Relaxed surfaces of Nb5CrAsTe7 (Pm)

Miller indices refer to the conventional cell with roughly a = 10.7 Å, b = 3.7 Å, c = 10.5 Å, beta = 119.8°. A slab's termination, or an adsorbate's site, needn't be the most stable one. Unless it was free, the lattice is the bulk crystal's, which may come from another functional.

A (10-1) slab (2 As, 2 Cr, 10 Nb and 14 Te atoms, net moment 0.8 μB), relaxed in RPBE with the first 14 atoms held:
28
Lattice="3.6871 0 0 0 10.6773 0 0 0 31.5086" pbc="T T F"
Te 0 3.544 6.175
Te 1.844 0.312 6.334
Te 1.844 6.866 6.437
Nb 0 8.899 7.08
Nb 0 1.679 8.21
Nb 1.844 4.293 8.2
Nb 1.844 7.624 9.157
As 0 5.675 9.582
Te 0 9.748 9.626
Te 1.844 2.395 10.26
Nb 1.844 5.112 11.437
Te 1.844 7.801 12.165
Te 0 3.882 13.202
Cr 0 6.535 13.665
Te 0 9.153 15.346
Te 1.844 1.649 15.743
Te 1.844 5.91 15.703
Nb 0 3.71 16.222
Nb 0 7.324 17.439
Nb 1.844 9.837 17.396
Nb 1.844 2.539 18.39
As 0 0.557 18.834
Te 0 4.658 18.824
Te 1.844 7.975 19.469
Nb 1.844 10.654 20.691
Te 1.844 2.78 21.404
Te 0 9.402 22.534
Cr 0 1.321 22.559

A (10-1) slab (2 As, 2 Cr, 10 Nb and 14 Te atoms, net moment 0.8 μB), relaxed in RPBE with the first 14 atoms held:
28
Lattice="3.6871 0 0 0 10.6773 0 0 0 31.5086" pbc="T T F"
Cr 0 1.3 6.47
Te 0 9.384 6.504
Te 1.844 2.755 7.629
Nb 1.844 10.634 8.351
Te 1.844 7.943 9.535
As 0 0.535 10.22
Te 0 4.616 10.179
Nb 1.844 2.512 10.66
Nb 0 7.292 11.562
Nb 1.844 9.798 11.615
Nb 0 3.675 12.79
Te 1.844 1.62 13.305
Te 1.844 5.883 13.304
Te 0 9.117 13.665
Cr 0 6.525 15.318
Te 0 3.879 15.842
Te 1.844 7.817 16.799
Nb 1.844 5.15 17.583
Te 1.844 2.511 18.907
Te 0 9.884 19.209
As 0 5.785 19.426
Nb 1.844 7.762 19.781
Nb 0 1.774 20.892
Nb 1.844 4.468 20.876
Nb 0 9.046 21.797
Te 1.844 7.044 22.513
Te 1.844 0.391 22.698
Te 0 3.679 22.89

A (10-1) slab with N added as an adsorbate (4 As, 4 Cr, 1 N, 20 Nb and 28 Te atoms, net moment 1.7 μB), relaxed in RPBE with the first 28 atoms held:
57
Lattice="7.3742 0 0 0 10.6773 0 0 0 31.5086" pbc="T T F"
Te 0 3.544 6.175
Te 3.687 3.544 6.175
Te 1.844 0.312 6.334
Te 5.531 0.312 6.334
Te 1.844 6.866 6.437
Te 5.531 6.866 6.437
Nb 0 8.899 7.08
Nb 3.687 8.899 7.08
Nb 0 1.679 8.21
Nb 3.687 1.679 8.21
Nb 1.844 4.293 8.2
Nb 5.531 4.293 8.2
Nb 1.844 7.624 9.157
Nb 5.531 7.624 9.157
As 0 5.675 9.582
As 3.687 5.675 9.582
Te 0 9.748 9.626
Te 3.687 9.748 9.626
Te 1.844 2.395 10.26
Te 5.531 2.395 10.26
Nb 1.844 5.112 11.437
Nb 5.531 5.112 11.437
Te 1.844 7.801 12.165
Te 5.531 7.801 12.165
Te 0 3.882 13.202
Te 3.687 3.882 13.202
Cr 0 6.535 13.665
Cr 3.687 6.535 13.665
Te 0.003 9.112 15.362
Te 3.684 9.112 15.362
Te 1.844 1.618 15.692
Te 5.531 1.607 15.727
Te 1.844 5.877 15.703
Te 5.531 5.888 15.709
Nb 3.696 3.674 16.212
Nb 7.365 3.674 16.212
Nb 1.844 9.804 17.394
Nb 5.531 9.816 17.417
Nb 0.016 7.286 17.459
Nb 3.671 7.286 17.459
Nb 1.844 2.499 18.335
Nb 5.531 2.505 18.356
As 3.703 0.54 18.838
As 7.359 0.54 18.838
Te 3.705 4.608 18.828
Te 7.357 4.608 18.828
Te 5.531 7.936 19.466
Te 1.844 7.951 19.487
Nb 1.844 0.001 20.733
Nb 5.531 10.611 20.693
Te 1.844 2.838 21.222
Te 5.531 2.442 21.903
Te 3.698 9.358 22.494
Te 7.363 9.358 22.494
Cr 0.516 1.21 22.8
Cr 3.171 1.21 22.8
N 1.844 1.234 23.939

A (10-1) slab with N added as an adsorbate (4 As, 4 Cr, 1 N, 20 Nb and 28 Te atoms, net moment 1.2 μB), relaxed in RPBE with the first 28 atoms held:
57
Lattice="7.3742 0 0 0 10.6773 0 0 0 31.5086" pbc="T T F"
Te 0 3.544 6.175
Te 3.687 3.544 6.175
Te 1.844 0.312 6.334
Te 5.531 0.312 6.334
Te 1.844 6.866 6.437
Te 5.531 6.866 6.437
Nb 0 8.899 7.08
Nb 3.687 8.899 7.08
Nb 0 1.679 8.21
Nb 3.687 1.679 8.21
Nb 1.844 4.293 8.2
Nb 5.531 4.293 8.2
Nb 1.844 7.624 9.157
Nb 5.531 7.624 9.157
As 0 5.675 9.582
As 3.687 5.675 9.582
Te 0 9.748 9.626
Te 3.687 9.748 9.626
Te 1.844 2.395 10.26
Te 5.531 2.395 10.26
Nb 1.844 5.112 11.437
Nb 5.531 5.112 11.437
Te 1.844 7.801 12.165
Te 5.531 7.801 12.165
Te 0 3.882 13.202
Te 3.687 3.882 13.202
Cr 0 6.535 13.665
Cr 3.687 6.535 13.665
Te 0 9.124 15.336
Te 3.687 9.137 15.351
Te 1.838 1.633 15.727
Te 5.536 1.633 15.727
Te 1.841 5.897 15.704
Te 5.533 5.897 15.704
Nb 0 3.699 16.211
Nb 3.687 3.693 16.205
Nb 3.687 7.305 17.437
Nb 1.818 9.82 17.392
Nb 5.556 9.82 17.392
Nb 0 7.318 17.452
Nb 1.851 2.517 18.376
Nb 5.523 2.517 18.376
As 3.687 0.54 18.78
Te 0 4.635 18.818
Te 3.687 4.637 18.812
As 0 0.552 18.859
Te 1.853 7.963 19.471
Te 5.521 7.963 19.471
Nb 1.937 10.642 20.674
Nb 5.437 10.642 20.674
Te 1.838 2.745 21.377
Te 5.536 2.745 21.377
Te 0 9.499 22.46
Cr 3.687 1.32 22.612
Cr 0 1.398 22.615
Te 3.687 9.398 22.569
N 0 1.777 24.111

A (10-1) slab (4 As, 4 Cr, 20 Nb and 28 Te atoms, net moment 1.7 μB), relaxed in RPBE with the first 28 atoms held:
56
Lattice="7.3742 0 0 0 10.6773 0 0 0 31.5086" pbc="T T F"
Te 0 3.544 6.175
Te 3.687 3.544 6.175
Te 1.844 0.312 6.334
Te 5.531 0.312 6.334
Te 1.844 6.866 6.437
Te 5.531 6.866 6.437
Nb 0 8.899 7.08
Nb 3.687 8.899 7.08
Nb 0 1.679 8.21
Nb 3.687 1.679 8.21
Nb 1.844 4.293 8.2
Nb 5.531 4.293 8.2
Nb 1.844 7.624 9.157
Nb 5.531 7.624 9.157
As 0 5.675 9.582
As 3.687 5.675 9.582
Te 0 9.748 9.626
Te 3.687 9.748 9.626
Te 1.844 2.395 10.26
Te 5.531 2.395 10.26
Nb 1.844 5.112 11.437
Nb 5.531 5.112 11.437
Te 1.844 7.801 12.165
Te 5.531 7.801 12.165
Te 0 3.882 13.202
Te 3.687 3.882 13.202
Cr 0 6.535 13.665
Cr 3.687 6.535 13.665
Te 0.001 9.122 15.336
Te 3.686 9.122 15.336
Te 1.844 1.627 15.734
Te 5.531 1.625 15.733
Te 1.844 5.888 15.7
Te 5.531 5.891 15.701
Nb 3.689 3.688 16.211
Nb 7.373 3.688 16.211
Nb 0.004 7.303 17.439
Nb 3.683 7.303 17.439
Nb 1.844 9.809 17.387
Nb 5.531 9.811 17.387
Nb 1.844 2.515 18.381
Nb 5.531 2.513 18.381
As 0.001 0.535 18.825
As 3.687 0.535 18.825
Te 0 4.634 18.814
Te 3.688 4.634 18.814
Te 1.844 7.953 19.469
Te 5.531 7.953 19.465
Nb 1.844 10.633 20.684
Nb 5.531 10.627 20.682
Te 1.844 2.766 21.392
Te 5.531 2.753 21.397
Cr 0.008 1.3 22.549
Cr 3.679 1.3 22.549
Te -0.001 9.382 22.528
Te 3.688 9.382 22.528
